Relaxed crystal structures

Ag3GaI4 (P63/mmc), relaxed in r2SCAN+rVV10:
{"group": "P6_3/mmc", "cell": {"a": 8.844, "c": 7.037}, "sites": [["Ag", "6g", 0.5, 0, 0], ["Ga", "2a", 0, 0, 0], ["I", "2c", "1/3", "2/3", 0.25], ["I", "6h", 0.8244, 0.6488, 0.25]]}

Ag3GaI4 (P63mc), relaxed in r2SCAN+rVV10:
{"group": "P6_3mc", "cell": {"a": 9.079, "c": 8.234}, "sites": [["Ga", "2b", "1/3", "2/3", 0.985], ["Ag", "6c", 0.8441, 0.1559, -0.0517], ["I", "2b", "1/3", "2/3", 0.3839], ["I", "6c", 0.8365, 0.1635, 0.2927]]}

Ag3GaI4 (Cm), relaxed in r2SCAN+rVV10:
{"group": "Cm", "cell": {"a": 8.962, "b": 9.174, "c": 6.478, "beta": 90.17}, "sites": [["Ag", "2a", 0, 0, 0], ["Ag", "4b", 0.238, 0.2122, 0.9644], ["Ga", "2a", 0.7112, 0, 0.6428], ["I", "2a", 0.2468, 0, 0.2709], ["I", "2a", 0.7069, 0, 0.167], ["I", "4b", 0.4777, 0.2615, 0.6866]]}

Ag3GaI4 (Pmna), relaxed in r2SCAN+rVV10:
{"group": "Pmna", "cell": {"a": 8.936, "b": 7.729, "c": 7.886}, "sites": [["Ag", "2a", 0, 0, 0], ["Ag", "4h", 0, 0.3606, 0.1207], ["Ga", "2b", 0.5, 0, 0], ["I", "4g", 0.25, 0.1706, 0.25], ["I", "4h", 0, 0.2956, 0.7627]]}

Ag3GaI4 (P21/m), relaxed in r2SCAN+rVV10:
{"group": "P2_1/m", "cell": {"a": 8.712, "b": 6.632, "c": 9.547, "beta": 107.28}, "sites": [["Ag", "2e", 0.2387, 0.25, 0.2951], ["Ag", "4f", 0.4453, 0.5318, 0.6322], ["Ga", "2e", 0.0781, 0.25, 0.8873], ["I", "2e", 0.1908, 0.25, 0.5809], ["I", "2e", 0.4373, 0.25, 0.1034], ["I", "2e", 0.7135, 0.25, 0.6479], ["I", "2e", 0.9112, 0.25, 0.1248]]}

Ag3GaI4 (P2), relaxed in r2SCAN+rVV10:
{"group": "P2", "cell": {"a": 6.06, "b": 70.595, "c": 6.032, "beta": 89.94}, "sites": [["Ga", "1a", 0, 0, 0], ["Ag", "1b", 0, 0.0003, 0.5], ["Ag", "1c", 0.5, -0.0003, 0], ["Ag", "1d", 0.5, 0, 0.5], ["Ag", "2e", 0.2479, 0.0261, 0.2435], ["Ag", "2e", 0.247, 0.0264, 0.7569], ["Ag", "2e", 0.2442, 0.9734, 0.2469], ["Ag", "2e", 0.2439, 0.974, 0.7533], ["Ag", "1a", 0, 0.0541, 0], ["Ag", "1b", 0, 0.0522, 0.5], ["Ag", "1c", 0.5, 0.0534, 0], ["Ag", "1d", 0.5, 0.0524, 0.5], ["Ag", "1a", 0, 0.946, 0], ["Ag", "1b", 0, 0.9472, 0.5], ["Ag", "1c", 0.5, 0.9476, 0], ["Ag", "1d", 0.5, 0.9476, 0.5], ["I", "2e", 0.2463, 0.0836, 0.261], ["Ag", "1c", 0.5, 0.109, 0], ["I", "2e", 0.2228, 0.1297, 0.7276], ["Ga", "1a", 0, 0.1502, 0], ["I", "2e", 0.2671, 0.171, 0.2238], ["Ag", "1b", 0, 0.1931, 0.5], ["I", "2e", 0.726, 0.2156, 0.2334], ["Ga", "1d", 0.5, 0.2363, 0.5], ["I", "2e", 0.7661, 0.2571, 0.7252], ["Ag", "1c", 0.5, 0.2795, 0], ["I", "2e", 0.2257, 0.3019, 0.7332], ["Ga", "1a", 0, 0.3226, 0], ["I", "2e", 0.2662, 0.3433, 0.2251], ["Ag", "1b", 0, 0.3657, 0.5], ["I", "2e", 0.7257, 0.3881, 0.2332], ["Ga", "1d", 0.5, 0.4088, 0.5], ["I", "2e", 0.7662, 0.4296, 0.7251], ["Ag", "1c", 0.5, 0.4519, 0], ["I", "2e", 0.2257, 0.4743, 0.7332], ["Ga", "1a", 0, 0.495, 0], ["I", "2e", 0.2662, 0.5158, 0.2251], ["Ag", "1b", 0, 0.5381, 0.5], ["I", "2e", 0.7257, 0.5605, 0.2331], ["Ga", "1d", 0.5, 0.5812, 0.5], ["I", "2e", 0.7662, 0.602, 0.7251], ["Ag", "1c", 0.5, 0.6243, 0], ["I", "2e", 0.2257, 0.6467, 0.7331], ["Ga", "1a", 0, 0.6674, 0], ["I", "2e", 0.2661, 0.6882, 0.2252], ["Ag", "1b", 0, 0.7106, 0.5], ["I", "2e", 0.7253, 0.7329, 0.2331], ["Ga", "1d", 0.5, 0.7536, 0.5], ["I", "2e", 0.7676, 0.7743, 0.7253], ["Ag", "1c", 0.5, 0.7964, 0], ["I", "2e", 0.2359, 0.8196, 0.7314], ["Ga", "1a", 0, 0.8402, 0], ["I", "2e", 0.2623, 0.8612, 0.2588], ["Ag", "1b", 0, 0.8873, 0.5], ["Ag", "1c", 0.5, 0.8877, 0], ["I", "2e", 0.2503, 0.9132, 0.7482]]}

Ag3GaI4 (P1), relaxed in r2SCAN+rVV10:
{"group": "P1", "cell": {"a": 6.314, "b": 6.295, "c": 66.28, "alpha": 92, "beta": 89.5, "gamma": 87.2}, "sites": [["Ga", "1a", 0.222, 0.142, 0], ["Ag", "1a", 0.5501, 0.8139, -0.0001], ["Ag", "1a", 0.8882, 0.4754, 0], ["Ag", "1a", 0.4795, 0.4185, 0.0189], ["Ag", "1a", 0.8257, 0.0868, 0.0196], ["Ag", "1a", 0.1529, 0.7579, 0.0189], ["Ag", "1a", 0.7511, 0.6963, 0.0372], ["Ag", "1a", 0.0901, 0.3624, 0.038], ["Ag", "1a", 0.4234, 0.0324, 0.038], ["Ag", "1a", 0.0196, 0.9728, 0.0575], ["Ag", "1a", 0.3599, 0.643, 0.0569], ["Ag", "1a", 0.6926, 0.3127, 0.0571], ["Ag", "1a", 0.9549, 0.8756, 0.9811], ["Ag", "1a", 0.2855, 0.5292, 0.9804], ["Ag", "1a", 0.6145, 0.2024, 0.9811], ["Ag", "1a", 0.6864, 0.5939, 0.9628], ["Ag", "1a", 0.0175, 0.2565, 0.9618], ["Ag", "1a", 0.348, 0.9241, 0.9619], ["Ag", "1a", 0.4136, 0.3198, 0.9427], ["Ag", "1a", 0.7518, 0.9748, 0.9433], ["Ag", "1a", 0.0796, 0.6461, 0.9426], ["I", "1a", 0.4159, 0.086, 0.0844], ["I", "1a", 0.9546, 0.5775, 0.0838], ["Ag", "1a", 0.6813, -0.1614, 0.1097], ["I", "1a", 0.4083, 0.5751, 0.1294], ["I", "1a", 0.9538, 0.1123, 0.1294], ["Ga", "1a", 0.1788, -0.1485, 0.1506], ["I", "1a", 0.4312, 0.0741, 0.1717], ["I", "1a", 0.9218, 0.6447, 0.1717], ["Ag", "1a", 0.1738, 0.3682, 0.1955], ["I", "1a", 0.896, 0.114, 0.2162], ["I", "1a", 0.4472, 0.6378, 0.2162], ["Ga", "1a", 0.6691, 0.3841, 0.2382], ["I", "1a", 0.9212, 0.6081, 0.2592], ["I", "1a", 0.4124, 0.1758, 0.2592], ["Ag", "1a", 0.6642, -0.0991, 0.2831], ["I", "1a", 0.3863, 0.6464, 0.3038], ["I", "1a", 0.9376, 0.1707, 0.3038], ["Ga", "1a", 0.1595, -0.0833, 0.3257], ["I", "1a", 0.4116, 0.1406, 0.3468], ["I", "1a", 0.9028, 0.7084, 0.3468], ["Ag", "1a", 0.1545, 0.4334, 0.3707], ["I", "1a", 0.8767, 0.179, 0.3914], ["I", "1a", 0.428, 0.7032, 0.3914], ["Ga", "1a", 0.6499, 0.4493, 0.4133], ["I", "1a", 0.902, 0.6732, 0.4344], ["I", "1a", 0.3932, 0.241, 0.4344], ["Ag", "1a", 0.645, -0.0339, 0.4583], ["I", "1a", 0.3671, 0.7116, 0.479], ["I", "1a", 0.9184, 0.2358, 0.479], ["Ga", "1a", 0.1403, -0.0181, 0.5009], ["I", "1a", 0.3924, 0.2058, 0.522], ["I", "1a", 0.8836, 0.7737, 0.522], ["Ag", "1a", 0.1354, 0.4987, 0.5459], ["I", "1a", 0.8575, 0.2443, 0.5666], ["I", "1a", 0.4088, 0.7685, 0.5666], ["Ga", "1a", 0.6308, 0.5146, 0.5885], ["I", "1a", 0.8829, 0.7385, 0.6096], ["I", "1a", 0.374, 0.3063, 0.6096], ["Ag", "1a", 0.6259, 0.0314, 0.6335], ["I", "1a", 0.3479, 0.777, 0.6542], ["I", "1a", 0.8992, 0.3012, 0.6542], ["Ga", "1a", 0.1212, 0.0473, 0.6761], ["I", "1a", 0.3733, 0.2712, 0.6972], ["I", "1a", 0.8644, 0.839, 0.6972], ["Ag", "1a", 0.1162, 0.564, 0.7211], ["I", "1a", 0.8382, 0.3096, 0.7418], ["I", "1a", 0.3896, 0.8341, 0.7418], ["Ga", "1a", 0.6115, 0.58, 0.7637], ["I", "1a", 0.8638, 0.8037, 0.7848], ["I", "1a", 0.3545, 0.3722, 0.7848], ["Ag", "1a", 0.6066, 0.0968, 0.8086], ["I", "1a", 0.3291, 0.8435, 0.8294], ["I", "1a", 0.8794, 0.3658, 0.8294], ["Ga", "1a", 0.1019, 0.1129, 0.8514], ["I", "1a", 0.3547, 0.3435, 0.8718], ["I", "1a", 0.8444, 0.8992, 0.8719], ["Ag", "1a", 0.0935, 0.6265, 0.8966], ["I", "1a", 0.3749, 0.903, 0.9155], ["I", "1a", 0.8114, 0.3675, 0.9162]]}

Ag3GaI4 (P1), relaxed in r2SCAN+rVV10:
{"group": "P1", "cell": {"a": 6.074, "b": 69.114, "c": 6.16, "alpha": 89.89, "beta": 90.1, "gamma": 90.4}, "sites": [["Ga", "1a", 0, 0, 0], ["Ag", "1a", -0.0028, 0.0014, 0.4721], ["Ag", "1a", 0.4847, -0.0011, -0.0059], ["Ag", "1a", 0.4898, 0.0005, 0.4817], ["Ag", "1a", 0.2478, 0.027, 0.2223], ["Ag", "1a", 0.7456, 0.025, 0.7503], ["Ag", "1a", 0.242, 0.026, 0.7484], ["Ag", "1a", 0.7419, 0.0267, 0.2211], ["Ag", "1a", 0.2345, 0.9721, 0.2427], ["Ag", "1a", 0.7554, 0.9756, 0.7387], ["Ag", "1a", 0.2288, 0.975, 0.7348], ["Ag", "1a", 0.7503, 0.9743, 0.2394], ["Ag", "1a", -0.0078, 0.0544, -0.0227], ["Ag", "1a", -0.0062, 0.0512, 0.49], ["Ag", "1a", 0.4968, 0.0542, -0.0199], ["Ag", "1a", 0.4959, 0.0519, 0.4889], ["Ag", "1a", -0.0186, 0.9465, -0.0244], ["Ag", "1a", -0.02, 0.9466, 0.5015], ["Ag", "1a", 0.499, 0.9492, -0.0228], ["Ag", "1a", 0.502, 0.9485, 0.5043], ["Ag", "1a", 0.2552, 0.9237, 0.2412], ["I", "1a", 0.228, 0.0836, 0.2422], ["I", "1a", 0.7408, 0.0842, 0.7133], ["Ag", "1a", 0.4849, 0.1089, -0.0209], ["I", "1a", 0.2078, 0.1299, 0.71], ["I", "1a", 0.7649, 0.1298, 0.248], ["Ga", "1a", -0.0125, 0.1506, -0.0216], ["I", "1a", 0.2555, 0.1717, 0.1999], ["I", "1a", 0.7229, 0.1717, 0.7559], ["Ag", "1a", -0.009, 0.1936, 0.4775], ["I", "1a", 0.7168, 0.2164, 0.2136], ["I", "1a", 0.2688, 0.2164, 0.7401], ["Ga", "1a", 0.4945, 0.2374, 0.4763], ["I", "1a", 0.7616, 0.2584, 0.6993], ["I", "1a", 0.2307, 0.2584, 0.2524], ["Ag", "1a", 0.4979, 0.2806, -0.0246], ["I", "1a", 0.2235, 0.3033, 0.7114], ["I", "1a", 0.776, 0.3033, 0.2382], ["Ga", "1a", 0.0014, 0.3243, -0.0257], ["I", "1a", 0.2685, 0.3453, 0.1972], ["I", "1a", 0.7375, 0.3453, 0.7505], ["Ag", "1a", 0.0048, 0.3675, 0.4734], ["I", "1a", 0.7304, 0.3902, 0.2095], ["I", "1a", 0.2828, 0.3902, 0.7363], ["Ga", "1a", 0.5083, 0.4112, 0.4724], ["I", "1a", 0.7754, 0.4322, 0.6953], ["I", "1a", 0.2444, 0.4322, 0.2487], ["Ag", "1a", 0.5117, 0.4544, -0.0285], ["I", "1a", 0.2372, 0.4771, 0.7077], ["I", "1a", 0.7897, 0.477, 0.2345], ["Ga", "1a", 0.0151, 0.498, -0.0293], ["I", "1a", 0.2823, 0.5191, 0.1936], ["I", "1a", 0.7513, 0.5191, 0.7469], ["Ag", "1a", 0.0186, 0.5413, 0.4698], ["I", "1a", 0.7441, 0.5639, 0.206], ["I", "1a", 0.2965, 0.5639, 0.7328], ["Ga", "1a", 0.522, 0.5849, 0.469], ["I", "1a", 0.7891, 0.606, 0.6919], ["I", "1a", 0.2581, 0.606, 0.2452], ["Ag", "1a", 0.5254, 0.6282, -0.0319], ["I", "1a", 0.2509, 0.6508, 0.7044], ["I", "1a", 0.8033, 0.6508, 0.2312], ["Ga", "1a", 0.0288, 0.6718, -0.0326], ["I", "1a", 0.2959, 0.6929, 0.1903], ["I", "1a", 0.7649, 0.6929, 0.7436], ["Ag", "1a", 0.0322, 0.7151, 0.4665], ["I", "1a", 0.7577, 0.7377, 0.2028], ["I", "1a", 0.3101, 0.7377, 0.7296], ["Ga", "1a", 0.5355, 0.7587, 0.4658], ["I", "1a", 0.8025, 0.7798, 0.6887], ["I", "1a", 0.2717, 0.7798, 0.2419], ["Ag", "1a", 0.5387, 0.802, -0.035], ["I", "1a", 0.2641, 0.8246, 0.7006], ["I", "1a", 0.8179, 0.8246, 0.2278], ["Ga", "1a", 0.0414, 0.8456, -0.0373], ["I", "1a", 0.3168, 0.8659, 0.189], ["I", "1a", 0.7788, 0.8668, 0.7399], ["Ag", "1a", 0.0535, 0.8881, 0.4545], ["I", "1a", 0.2835, 0.9126, 0.7488], ["I", "1a", 0.7528, 0.9122, 0.2316]]}

Ag3GaI4 (P1), relaxed in r2SCAN+rVV10:
{"group": "P1", "cell": {"a": 6.074, "b": 69.85, "c": 6.11, "alpha": 88.16, "beta": 89.95, "gamma": 90.25}, "sites": [["Ag", "1a", 0, 0, 0], ["Ag", "1a", 0.0033, 0.0014, 0.5012], ["Ag", "1a", 0.5029, -0.0008, 0.0005], ["Ag", "1a", 0.4994, 0.0006, 0.5014], ["Ag", "1a", 0.258, 0.0267, 0.2326], ["Ag", "1a", 0.7476, 0.0267, 0.7484], ["Ag", "1a", 0.2573, 0.0269, 0.7511], ["Ag", "1a", 0.7484, 0.0266, 0.2368], ["Ag", "1a", 0.2456, 0.974, 0.2658], ["Ag", "1a", 0.7537, 0.9738, 0.7482], ["Ag", "1a", 0.2464, 0.9737, 0.7533], ["Ag", "1a", 0.7541, 0.9739, 0.2688], ["Ag", "1a", 0.0045, 0.0538, -0.0148], ["Ag", "1a", 0.0028, 0.0518, 0.4834], ["Ag", "1a", 0.5042, 0.0545, -0.0158], ["Ag", "1a", 0.5065, 0.0534, 0.4834], ["Ag", "1a", -0.0043, 0.9478, 0.0188], ["Ag", "1a", -0.0054, 0.9461, 0.5156], ["Ag", "1a", 0.4988, 0.9486, 0.0196], ["Ag", "1a", 0.505, 0.9469, 0.5149], ["Ga", "1a", 0.2511, 0.9169, -0.0191], ["I", "1a", 0.2482, 0.0841, 0.25], ["I", "1a", 0.7652, 0.0842, 0.7226], ["Ag", "1a", 0.5133, 0.1089, -0.0191], ["I", "1a", 0.2324, 0.1297, 0.7062], ["I", "1a", 0.7873, 0.1298, 0.2463], ["Ga", "1a", 0.0114, 0.1503, -0.0317], ["I", "1a", 0.2785, 0.1713, 0.1832], ["I", "1a", 0.7461, 0.1712, 0.7378], ["Ag", "1a", 0.013, 0.1933, 0.4522], ["I", "1a", 0.739, 0.2158, 0.1789], ["I", "1a", 0.2897, 0.2158, 0.7083], ["Ga", "1a", 0.5153, 0.2367, 0.4359], ["I", "1a", 0.7818, 0.2576, 0.6521], ["I", "1a", 0.2509, 0.2576, 0.2041], ["Ag", "1a", 0.5173, 0.2799, -0.0802], ["I", "1a", 0.243, 0.3023, 0.6466], ["I", "1a", 0.7941, 0.3023, 0.1764], ["Ga", "1a", 0.0195, 0.3231, -0.0962], ["I", "1a", 0.286, 0.344, 0.12], ["I", "1a", 0.7551, 0.344, 0.6721], ["Ag", "1a", 0.0216, 0.3663, 0.3879], ["I", "1a", 0.7473, 0.3887, 0.1147], ["I", "1a", 0.2983, 0.3887, 0.6445], ["Ga", "1a", 0.5238, 0.4096, 0.3719], ["I", "1a", 0.7904, 0.4304, 0.5881], ["I", "1a", 0.2594, 0.4304, 0.1403], ["Ag", "1a", 0.5261, 0.4527, -0.1439], ["I", "1a", 0.2517, 0.4751, 0.5829], ["I", "1a", 0.8027, 0.4751, 0.1127], ["Ga", "1a", 0.0283, 0.496, -0.1598], ["I", "1a", 0.2948, 0.5169, 0.0564], ["I", "1a", 0.7639, 0.5169, 0.6086], ["Ag", "1a", 0.0306, 0.5392, 0.3244], ["I", "1a", 0.7561, 0.5616, 0.0513], ["I", "1a", 0.3072, 0.5616, 0.5811], ["Ga", "1a", 0.5327, 0.5824, 0.3086], ["I", "1a", 0.7993, 0.6033, 0.5249], ["I", "1a", 0.2683, 0.6033, 0.077], ["Ag", "1a", 0.5351, 0.6256, -0.2071], ["I", "1a", 0.2606, 0.648, 0.5198], ["I", "1a", 0.8117, 0.648, 0.0496], ["Ga", "1a", 0.0373, 0.6689, -0.2229], ["I", "1a", 0.3038, 0.6897, -0.0066], ["I", "1a", 0.7729, 0.6898, 0.5455], ["Ag", "1a", 0.0396, 0.712, 0.2614], ["I", "1a", 0.7651, 0.7344, -0.0117], ["I", "1a", 0.3163, 0.7344, 0.5183], ["Ga", "1a", 0.5417, 0.7553, 0.2457], ["I", "1a", 0.8083, 0.7762, 0.4616], ["I", "1a", 0.2771, 0.7762, 0.0143], ["Ag", "1a", 0.5437, 0.7984, -0.27], ["I", "1a", 0.2702, 0.8209, 0.4571], ["I", "1a", 0.8207, 0.8209, -0.0148], ["Ga", "1a", 0.0469, 0.8418, -0.2863], ["I", "1a", 0.3216, 0.8613, -0.0607], ["I", "1a", 0.7934, 0.8636, 0.4812], ["Ag", "1a", 1.0686, 0.886, 0.1878], ["I", "1a", 0.2597, 0.9102, 0.5165], ["I", "1a", 0.7269, 0.9085, -0.0139]]}

Ag3InI4 (Cm), no spin, relaxed in r2SCAN+rVV10:
{"group": "Cm", "cell": {"a": 8.969, "b": 8.975, "c": 7.624, "beta": 105.94}, "sites": [["Ag", "2a", 0, 0, 0], ["Ag", "4b", 0.2304, 0.2356, 1.0208], ["In", "2a", 0.6503, 0, 0.5893], ["I", "2a", 0.2945, 0, 0.2755], ["I", "2a", 0.7935, 0, 0.236], ["I", "4b", 0.4225, 0.2385, 0.7736]]}

Ag3GaI4 (Cmcm), relaxed in r2SCAN+rVV10:
{"group": "Cmcm", "cell": {"a": 4.284, "b": 53.098, "c": 4.497}, "sites": [["Ag", "4c", 0, 0.1273, 0.25], ["Ag", "4c", 0, 0.2486, 0.25], ["Ag", "4c", 0, 0.37, 0.25], ["Ga", "4c", 0, 0.0081, 0.25], ["I", "4c", 0, 0.5414, 0.25], ["I", "4c", 0, 0.664, 0.25], ["I", "4c", 0, 0.7853, 0.25], ["I", "4c", 0, 0.9067, 0.25]]}

AgI (P4/nmm), no spin, relaxed in r2SCAN+rVV10:
{"group": "P4/nmm", "origin": 1, "cell": {"a": 4.393, "c": 6.44}, "sites": [["Ag", "2a", 0, 0, 0], ["I", "2c", 0, 0.5, 0.2912]]}

Ag3GaI4 (Cmcm), relaxed in r2SCAN:
{"group": "Cmcm", "cell": {"a": 4.344, "b": 55.68, "c": 4.544}, "sites": [["Ag", "4c", 0, 0.1272, 0.25], ["Ag", "4c", 0, 0.2488, 0.25], ["Ag", "4c", 0, 0.3704, 0.25], ["Ga", "4c", 0, 0.0077, 0.25], ["I", "4c", 0, 0.5393, 0.25], ["I", "4c", 0, 0.6619, 0.25], ["I", "4c", 0, 0.7835, 0.25], ["I", "4c", 0, 0.9052, 0.25]]}
